Relaxed structures from a DFT study of Ni substituting for Si at the asymmetric 104° grain boundary (2 -3 5)/(-1 0 -1) in MnP-type NiSi

They can include metastable forms and reference structures, such as a clean host or a free molecule. Learned potentials proposed many of the starting structures, and made any amorphous part.

A form of the boundary (Ni168Si152), relaxed in r2SCAN:
320
Lattice="8.2657 0 0.0021 -1.4951 15.2944 0.0167 -2.5612 6.6667 29.9574" pbc="T T T"
Si 4.046 1.339 0.001
Si 3.772 9.518 0.249
Ni 2.826 11.626 0.285
Ni 6.907 11.576 0.25
Ni 0.673 13.218 0.543
Si -0.279 15.311 0.518
Ni 4.848 13.283 0.604
Si 0.914 8.198 0.75
Si 0.762 10.85 0.805
Si 1.917 3.674 0.941
Ni 5.065 5.742 0.922
Ni 0.981 5.802 0.954
Ni 7.119 7.416 1.23
Ni 3.033 7.482 1.249
Si 6.197 9.541 1.295
Si 7.361 2.389 1.481
Si 7.179 5.029 1.469
Ni 1.787 15.266 1.736
Si -1.345 13.246 1.797
Ni 5.959 15.336 1.771
Si 4.348 3.702 1.981
Ni 5.312 1.613 2.063
Ni 1.204 1.666 2.066
Si 4.065 11.948 2.31
Si 5.086 7.432 2.409
Si 3.918 14.579 2.427
Ni -0.022 9.484 2.489
Ni 4.169 9.549 2.518
Ni 2.017 11.168 2.796
Ni 6.178 11.216 2.82
Si 1.086 13.279 2.83
Si 2.236 6.123 2.925
Si 2.129 8.807 3.019
Ni 2.327 3.741 3.19
Ni 6.409 3.702 3.19
Si 3.272 1.64 3.254
Ni 0.158 5.37 3.431
Ni 4.377 5.395 3.473
Si -0.78 7.473 3.495
Si 0.245 2.989 3.794
Si -1.102 15.652 3.848
Si -0.021 11.185 3.955
Ni 3.13 13.228 4.117
Ni -0.926 13.282 4.069
Si 5.726 1.744 4.38
Ni 1.034 14.937 4.354
Si 5.349 9.904 4.536
Ni 5.14 14.89 4.542
Ni 1.292 7.482 4.607
Ni 5.467 7.53 4.628
Si 5.258 12.534 4.589
Si 6.399 5.381 4.726
Ni -0.781 9.184 5.015
Si 3.385 6.675 5.116
Si 2.335 11.148 5.086
Si 3.667 4.021 5.214
Ni 3.333 9.038 5.162
Ni 3.605 1.735 5.458
Ni -0.445 1.695 5.602
Ni 1.528 3.294 5.664
Si 0.565 5.361 5.663
Si 2.864 14.775 5.81
Ni 5.805 3.449 5.862
Ni 0.238 11.237 6.198
Ni 4.36 11.157 6.229
Si 0.361 13.597 6.206
Si 0.147 16.215 6.167
Si 1.277 9.157 6.28
Ni 6.518 12.792 6.501
Si 6.725 7.825 6.633
Ni 4.152 16.349 6.63
Ni 2.422 12.73 6.734
Ni 2.596 5.287 6.757
Si 6.437 10.363 6.84
Ni 6.867 5.542 6.946
Ni 0.646 7.127 6.977
Ni 4.603 7.186 6.955
Si 5.807 14.909 6.998
Si -0.345 3.497 7.181
Ni 3.888 3.229 7.524
Si 3.804 9.308 7.594
Ni 1.885 16.015 7.789
Si 4.707 12.716 7.855
Ni 1.567 2.455 7.964
Si 4.871 5.189 7.963
Ni -0.413 14.913 7.989
Si 2.705 6.975 8.086
Si 0.928 10.895 8.311
Ni 5.929 16.881 8.327
Ni 5.857 8.759 8.593
Ni 3.116 11.272 8.649
Si 1.749 13.887 8.615
Ni 4.128 14.767 8.611
Ni 0.475 5.381 8.693
Ni 1.658 8.8 8.65
Ni -1.191 11.512 8.679
Si 3.666 17.118 8.811
Si -0.399 7.605 8.851
Ni 6.414 3.849 8.981
Si 2.496 4.421 8.984
Si 0.186 16.301 9.782
Ni 3.276 2.647 10.136
Ni 0.764 3.234 10.071
Ni 6.591 6.211 10.055
Si 4.602 7.294 10.136
Ni 3.765 9.366 10.088
Ni -0.328 9.511 10.071
Ni 0.995 12.319 10.085
Ni 5.068 12.537 10.09
Si -1.002 13.285 10.13
Ni -1.862 15.303 10.101
Ni 4.351 5.039 10.225
Ni 2.333 6.545 10.19
Ni 2.39 15.554 10.152
Si 5.825 10.379 10.253
Si 5.633 17.5 10.618
Si 0.312 5.38 10.908
Si 1.624 8.577 10.94
Si 3.035 11.502 10.875
Si 4.33 14.594 10.897
Si 6.115 4.363 11.455
Si 1.923 13.842 11.542
Si -0.816 7.709 11.571
Si 3.38 17.035 11.589
Si 0.618 10.788 11.692
Si 1.924 2.877 12.054
Si -0.852 15.095 12.124
Si 3.267 5.855 12.193
Si 4.68 8.889 12.2
Si 6.035 12.056 12.216
Ni 5.415 6.699 12.332
Ni 1.222 16.02 12.297
Ni -0.15 3.677 12.384
Ni 4.046 3.722 12.411
Ni 1.227 6.828 12.436
Ni -1.493 9.851 12.36
Ni -0.11 12.94 12.38
Ni 3.955 12.918 12.431
Ni 5.351 16.01 12.403
Ni 2.653 9.876 12.484
Ni -0.761 16.865 13.714
Ni 2.033 4.606 13.759
Ni 6.125 4.599 13.775
Ni 3.394 7.638 13.778
Ni -0.786 7.679 13.843
Ni 4.768 10.73 13.776
Ni -2.122 13.839 13.786
Ni 1.946 13.842 13.822
Ni 0.558 10.766 13.897
Ni 3.303 16.912 13.866
Si -0.039 5.496 13.959
Si 1.337 8.581 14.016
Si 2.694 11.671 13.988
Si 4.073 14.747 13.964
Si 5.447 17.747 14.033
Si 4.061 3.743 14.637
Si 5.41 6.725 14.598
Si -1.496 9.828 14.631
Si -0.114 12.938 14.635
Si 1.241 15.987 14.564
Si 4.332 9.057 15.316
Si 5.714 12.167 15.319
Si 0.156 18.251 15.313
Si 2.976 6.008 15.387
Si -1.192 15.269 15.353
Si -1.23 4.248 15.917
Si 2.88 13.413 15.935
Si 0.145 7.247 15.987
Si 1.523 10.323 15.962
Si 4.256 16.499 15.992
Ni 0.914 5.083 16.085
Ni 2.271 8.153 16.128
Ni 3.659 11.229 16.054
Ni 5.003 14.316 16.108
Ni 4.978 5.13 16.237
Ni 6.34 8.156 16.165
Ni -0.551 11.264 16.174
Ni 0.823 14.357 16.173
Ni -1.907 17.395 16.176
Ni 2.184 17.388 16.191
Ni -1.134 5.985 17.547
Ni 0.262 9.076 17.52
Ni 1.565 12.119 17.466
Ni 2.99 15.167 17.515
Ni 0.171 18.272 17.54
Ni 4.327 9.054 17.571
Ni 5.71 12.143 17.591
Ni -1.197 15.295 17.618
Ni 4.367 18.318 17.566
Ni 2.996 5.974 17.653
Si -1.818 9.939 17.735
Si 5.069 6.9 17.826
Si -0.463 13.105 17.751
Si 0.951 16.139 17.758
Si 2.293 19.117 17.896
Si 3.599 11.207 18.258
Si 0.837 4.959 18.362
Si 2.294 8.152 18.409
Si 5.033 14.286 18.379
Si -1.898 17.631 18.496
Si 2.593 13.418 19.011
Si 3.905 16.615 19.043
Si -0.113 7.401 19.054
Si 1.182 10.493 19.075
Si -1.416 4.495 19.333
Si -1.607 11.616 19.698
Ni -0.133 16.956 19.726
Ni 1.827 6.44 19.799
Ni 6.079 6.692 19.849
Si 5.219 8.709 19.821
Si -0.385 14.701 19.815
Ni 1.884 15.45 19.761
Ni 0.941 19.348 19.815
Ni -0.851 9.458 19.861
Ni 3.222 9.675 19.866
Ni 4.545 12.484 19.879
Ni 0.453 12.628 19.862
Ni -2.374 15.783 19.896
Ni 3.454 18.76 19.88
Si 4.032 5.694 20.169
Si 1.721 17.574 20.967
Ni -2.196 18.146 20.97
Si 0.551 4.877 21.14
Si 4.616 14.39 21.099
Ni 0.089 7.227 21.339
Si 2.468 8.108 21.336
Ni 5.408 10.483 21.271
Ni 1.101 10.723 21.301
Ni 2.559 13.195 21.3
Ni 3.742 16.614 21.258
Ni -1.64 13.236 21.358
Ni -1.712 5.114 21.624
Si 3.289 11.1 21.639
Si 1.512 15.02 21.864
Ni 4.63 7.081 21.962
Si -0.653 16.806 21.988
Ni 2.65 19.54 21.987
Si -0.49 9.279 22.095
Ni 2.332 5.98 22.162
Si 0.413 12.686 22.357
Ni 0.329 18.766 22.426
Si 4.562 18.497 22.77
Si -1.59 7.085 22.953
Ni -0.385 14.809 22.996
Ni 3.571 14.867 22.974
Ni -2.65 16.452 23.004
Si -2.22 11.631 23.11
Ni 1.795 9.265 23.217
Ni 1.621 16.707 23.194
Ni 0.065 5.646 23.321
Si -2.508 14.169 23.317
Ni -2.3 9.202 23.45
Si 3.856 8.398 23.744
Ni -0.143 10.838 23.722
Si 2.94 12.838 23.67
Si 4.07 5.78 23.783
Ni 3.979 10.758 23.753
Si 1.353 7.219 24.141
Ni -1.587 18.546 24.088
Si 3.652 16.634 24.288
Ni 2.689 18.701 24.287
Ni 4.663 20.3 24.348
Ni 0.612 20.259 24.493
Si 0.55 17.973 24.736
Ni 0.885 12.957 24.789
Si 0.832 15.32 24.835
Si 1.882 10.846 24.864
Ni 4.999 12.811 24.936
Si -2.181 16.613 25.225
Ni -1.25 14.465 25.323
Ni 2.925 14.513 25.344
Ni -0.923 7.105 25.409
Si -1.04 9.46 25.362
Si -1.131 12.091 25.415
Ni 3.184 7.058 25.597
Si -1.509 20.251 25.571
Ni 1.087 8.767 25.833
Ni 5.143 8.713 25.881
Si 4.238 10.81 25.996
Si 5.319 6.343 26.102
Si 3.972 19.005 26.157
Si 4.997 14.522 26.456
Ni -0.16 16.6 26.477
Ni 4.059 16.624 26.52
Si 0.946 20.355 26.696
Ni -2.192 18.292 26.761
Ni 1.89 18.253 26.761
Si 2.088 13.188 26.932
Si 1.982 15.872 27.026
Si 3.131 8.716 27.121
Ni -1.961 10.779 27.131
Ni 2.2 10.826 27.155
Ni 0.048 12.446 27.433
Si 0.299 7.416 27.524
Ni 4.239 12.511 27.461
Si -0.869 14.562 27.542
Si 0.152 10.047 27.641
Ni 3.013 20.329 27.885
Ni -1.094 20.382 27.888
Si -0.131 18.293 27.97
Ni -1.742 6.658 28.179
Ni 2.43 6.729 28.215
Si 5.562 8.749 28.154
Si -2.962 16.966 28.482
Si -3.144 19.605 28.47
Si -1.98 12.454 28.656
Ni 1.184 14.512 28.702
Ni -2.901 14.578 28.72
Ni 3.236 16.193 28.997
Ni -0.847 16.252 29.029
Si 2.3 18.321 29.01
Si 3.455 11.145 29.145
Si 3.304 13.797 29.2
Ni -0.63 8.712 29.346
Si 4.496 6.683 29.433
Ni 3.545 8.777 29.407
Ni -2.69 10.418 29.701
Ni 1.391 10.368 29.665
Si 0.445 12.477 29.702
Si 0.171 20.656 29.949

A form of the boundary (Ni166Si150), relaxed in r2SCAN:
316
Lattice="8.2657 0 0.0104 -1.4951 15.2944 -0.0051 -3.4712 6.7519 29.5835" pbc="T T T"
Si 4.041 1.307 0.016
Si 3.766 9.518 0.208
Ni 2.822 11.624 0.221
Ni 6.903 11.573 0.202
Ni 0.682 13.219 0.54
Ni 4.859 13.279 0.54
Si -0.272 15.315 0.531
Si 0.917 8.191 0.729
Si 0.752 10.844 0.746
Si 1.924 3.685 1.003
Ni 5.061 5.745 0.965
Ni 0.978 5.801 0.995
Ni 7.117 7.415 1.233
Ni 3.031 7.485 1.26
Si 6.185 9.525 1.25
Si 7.356 2.383 1.507
Si 7.177 5.024 1.522
Si -1.336 13.236 1.759
Ni 1.8 15.288 1.752
Ni 5.985 15.33 1.78
Si 4.346 3.711 2.046
Ni 5.303 1.622 2.073
Ni 1.209 1.683 2.093
Si 4.064 11.94 2.232
Si 3.936 14.574 2.335
Si 5.084 7.446 2.435
Ni -0.032 9.48 2.438
Ni 4.149 9.558 2.457
Ni 1.998 11.178 2.713
Ni 6.185 11.21 2.747
Si 1.087 13.317 2.845
Si 2.222 6.136 2.953
Si 2.109 8.813 3.007
Ni 6.406 3.669 3.236
Si 3.26 1.644 3.318
Ni 2.321 3.754 3.278
Ni 0.159 5.344 3.488
Ni 4.346 5.414 3.529
Si -0.78 7.452 3.49
Si 0.274 3.001 3.892
Si -0.034 11.184 3.887
Si -1.032 15.682 3.869
Ni 3.154 13.224 4.006
Ni -0.922 13.309 4.048
Si 5.692 1.693 4.392
Ni 5.199 14.872 4.445
Si 5.355 9.872 4.452
Si 5.275 12.517 4.481
Ni 1.068 14.939 4.471
Ni 1.286 7.478 4.613
Si 6.384 5.336 4.732
Ni 5.475 7.499 4.653
Ni -0.782 9.167 4.984
Si 2.299 11.187 5.004
Ni 3.317 9.088 5.087
Si 3.362 6.735 5.166
Si 3.565 4.119 5.268
Ni -0.544 1.666 5.6
Ni 3.66 1.748 5.569
Si 3.257 14.881 5.586
Si 0.562 5.392 5.746
Ni 1.493 3.312 5.931
Ni 5.723 3.347 5.92
Ni 0.231 11.248 6.116
Ni 4.341 11.204 6.102
Si 1.278 9.181 6.237
Si 0.285 13.549 6.187
Si -0.012 16.277 6.246
Ni -1.802 12.815 6.447
Ni 2.489 12.856 6.497
Si 6.663 7.9 6.665
Si 6.421 10.403 6.727
Ni 6.725 5.626 6.894
Ni 0.518 7.218 6.945
Ni 2.567 5.667 6.981
Ni 4.519 7.349 6.961
Si 5.802 15.002 7.007
Si -0.533 3.427 7.114
Ni 1.719 15.144 7.124
Ni 3.722 3.516 7.382
Si 3.613 9.438 7.492
Si 4.639 12.673 7.769
Si 4.762 5.335 7.938
Si 3.062 16.843 7.938
Ni 5.286 16.964 8.114
Ni 2.222 1.878 8.218
Ni 0.487 5.084 8.227
Ni -0.462 14.692 8.208
Si 0.582 10.78 8.32
Ni 3.886 14.734 8.361
Ni 1.595 8.807 8.515
Ni 5.662 8.905 8.47
Ni 2.779 11.406 8.556
Si 1.834 13.54 8.613
Ni -1.531 11.502 8.66
Si -0.341 7.44 8.906
Ni 6.467 4.12 8.952
Si 2.335 4.125 9.076
Si 3.8 7.394 9.125
Ni 4.393 2.993 9.75
Ni 0.377 3.084 9.729
Ni 1.732 6.507 9.789
Ni 6.069 6.461 9.76
Ni 1.944 15.568 9.817
Ni -0.65 9.484 9.944
Ni -2.311 15.374 9.879
Ni 3.456 9.464 9.977
Ni 0.596 12.368 9.993
Ni 4.706 12.566 10.006
Si -1.401 13.346 10.029
Si -0.248 16.296 10.007
Ni 3.904 5.357 10.136
Si 5.489 10.395 10.197
Si -0.224 5.332 10.428
Si 5.074 17.527 10.384
Si 3.91 14.651 10.681
Si 1.31 8.525 10.776
Si 2.673 11.538 10.789
Si 5.648 4.573 11.263
Si -1.325 7.75 11.385
Si 1.535 13.892 11.413
Si 0.249 10.779 11.537
Si 2.822 16.921 11.462
Si 1.462 2.882 11.812
Si 2.736 5.922 11.938
Si 4.307 8.888 12.018
Si -1.343 15.107 12.011
Ni -0.636 3.707 12.104
Si 5.643 12.094 12.114
Ni 0.768 15.995 12.143
Ni 3.56 3.754 12.166
Ni 4.943 6.704 12.178
Ni 0.69 6.757 12.177
Ni -1.863 9.897 12.243
Ni -0.508 12.975 12.247
Ni 4.893 16.075 12.223
Ni 2.259 9.869 12.325
Ni 3.566 13.014 12.282
Ni 1.561 4.592 13.541
Ni 5.673 4.601 13.59
Ni 2.931 7.641 13.556
Ni -1.243 7.689 13.638
Ni 4.332 10.748 13.596
Ni -2.543 13.895 13.64
Ni -1.201 16.931 13.564
Si -0.505 5.498 13.75
Ni 0.135 10.79 13.729
Ni 1.526 13.895 13.688
Ni 2.85 16.933 13.701
Si 0.874 8.573 13.775
Si 2.266 11.706 13.805
Si 3.654 14.791 13.838
Si 5.001 17.79 13.842
Si 3.606 3.763 14.407
Si 4.945 6.72 14.394
Si 0.803 16.03 14.441
Si -1.931 9.849 14.478
Si -0.528 12.968 14.499
Si 2.534 6.01 15.148
Si 3.865 9.072 15.091
Si 5.267 12.191 15.111
Si -1.608 15.32 15.195
Si -0.269 18.277 15.183
Si -1.664 4.25 15.747
Si -0.317 7.249 15.752
Si 1.071 10.334 15.785
Si 2.463 13.467 15.814
Si 3.842 16.542 15.84
Ni 0.487 5.107 15.888
Ni 1.811 8.145 15.902
Ni 5.88 8.145 15.95
Ni 3.201 11.25 15.86
Ni 4.537 5.109 16.025
Ni -0.995 11.292 15.993
Ni 0.406 14.399 16.034
Ni 4.58 14.351 15.951
Ni -2.336 17.439 16
Ni 1.776 17.448 16.049
Ni -0.229 9.026 17.307
Ni 3.844 9.065 17.342
Ni 5.199 12.143 17.346
Ni 1.078 12.172 17.265
Ni -1.556 5.965 17.366
Ni 2.569 6.045 17.446
Ni -1.606 15.337 17.411
Ni 2.647 15.283 17.412
Ni -0.224 18.286 17.423
Si -2.307 9.946 17.476
Ni 3.973 18.333 17.485
Si 4.68 6.934 17.578
Si -0.97 13.152 17.571
Si 0.601 16.118 17.652
Si 1.875 19.158 17.778
Si 0.515 5.119 18.128
Si 3.088 11.261 18.052
Si 1.802 8.148 18.177
Si 4.662 14.29 18.205
Si -2.311 17.467 18.327
Si 0.664 10.502 18.801
Si 2.027 13.515 18.813
Si -0.573 7.389 18.909
Si -1.737 4.513 19.205
Si 3.56 16.708 19.161
Si -2.152 11.645 19.392
Ni -0.567 16.683 19.453
Si 3.585 5.744 19.582
Si 4.738 8.694 19.561
Ni -1.369 9.474 19.583
Ni 2.741 9.672 19.596
Ni -0.119 12.576 19.612
Ni 3.987 12.556 19.645
Ni 5.648 6.666 19.71
Ni 1.393 6.473 19.773
Ni 1.605 15.533 19.8
Ni -2.732 15.579 19.83
Ni -1.056 19.047 19.84
Ni 2.96 18.956 19.86
Si -0.463 14.646 20.464
Si 1.002 17.915 20.513
Ni -3.13 17.92 20.637
Si 3.678 14.6 20.684
Ni 4.868 10.538 20.929
Si 1.503 8.5 20.977
Ni 0.558 10.634 21.033
Ni -2.325 13.135 21.119
Ni 1.742 13.233 21.074
Ni -0.549 7.306 21.228
Si 2.755 11.26 21.269
Ni 3.799 7.348 21.381
Ni 2.85 16.956 21.362
Ni 1.114 20.162 21.372
Ni -1.949 5.077 21.476
Si 0.275 5.197 21.651
Si -1.426 16.705 21.651
Si -1.303 9.367 21.82
Si -0.276 12.602 22.097
Ni -0.385 18.524 22.207
Ni 1.618 6.896 22.465
Si 3.87 18.614 22.475
Si -2.466 7.038 22.582
Ni -1.182 14.691 22.628
Ni 2.819 14.822 22.644
Ni 0.77 16.374 22.608
Ni -3.388 16.414 22.695
Si -3.085 11.637 22.862
Si -3.327 14.14 22.924
Ni 0.848 9.184 23.092
Ni 5.139 9.225 23.142
Si 3.348 5.764 23.343
Si 3.052 8.491 23.402
Si 2.059 12.859 23.352
Ni -1.004 10.836 23.487
Ni 3.106 10.792 23.473
Ni -2.386 18.693 23.669
Ni 1.844 18.728 23.658
Si 2.775 16.648 23.843
Si 0.08 7.159 24.003
Ni -0.323 20.292 24.02
Ni 3.881 20.374 23.989
Si -0.228 17.921 24.321
Si -0.026 15.305 24.423
Ni 0.019 12.952 24.503
Si 1.037 10.853 24.585
Ni 4.119 12.873 24.605
Ni -2.138 14.541 24.936
Si -3.047 16.704 24.858
Ni 2.051 14.563 24.977
Ni 2.269 7.101 25.118
Ni -1.862 7.168 25.144
Si -1.938 9.524 25.108
Si -2.019 12.169 25.138
Si -2.355 20.347 25.197
Ni 4.258 8.731 25.541
Ni 0.183 8.816 25.584
Si 4.369 6.358 25.72
Si 3.371 10.856 25.702
Si 3.063 19.039 25.697
Si 4.116 14.588 26.099
Ni -1.009 16.626 26.06
Ni 3.177 16.696 26.102
Ni 1.016 18.286 26.312
Si 0.077 20.397 26.271
Ni -3.069 18.371 26.353
Si 1.227 13.227 26.582
Si 1.115 15.904 26.636
Si 2.25 8.723 26.744
Ni -2.848 10.83 26.842
Ni 1.339 10.862 26.876
Ni -0.812 12.482 27.132
Ni 3.369 12.56 27.151
Si -1.747 14.594 27.154
Si -0.599 7.466 27.255
Si -0.727 10.1 27.357
Si -1.009 18.33 27.543
Ni -1.966 20.419 27.516
Ni 2.128 20.357 27.496
Ni -2.648 6.711 27.809
Ni 1.537 6.752 27.837
Si 4.673 8.805 27.831
Si -3.84 17.016 28.067
Si -4.019 19.657 28.083
Si -2.848 12.515 28.339
Ni 0.306 14.555 28.329
Ni -3.78 14.625 28.357
Ni 2.358 16.239 28.594
Ni -1.724 16.295 28.624
Si 1.413 18.355 28.586
Si 2.585 11.196 28.843
Si 2.419 13.85 28.86
Ni -1.523 8.761 29.05
Ni 2.655 8.821 29.049
Si 3.609 6.725 29.059
Ni 0.515 10.416 29.368
Ni -3.566 10.467 29.388
Si -0.429 12.522 29.381
Si -0.704 20.733 29.573
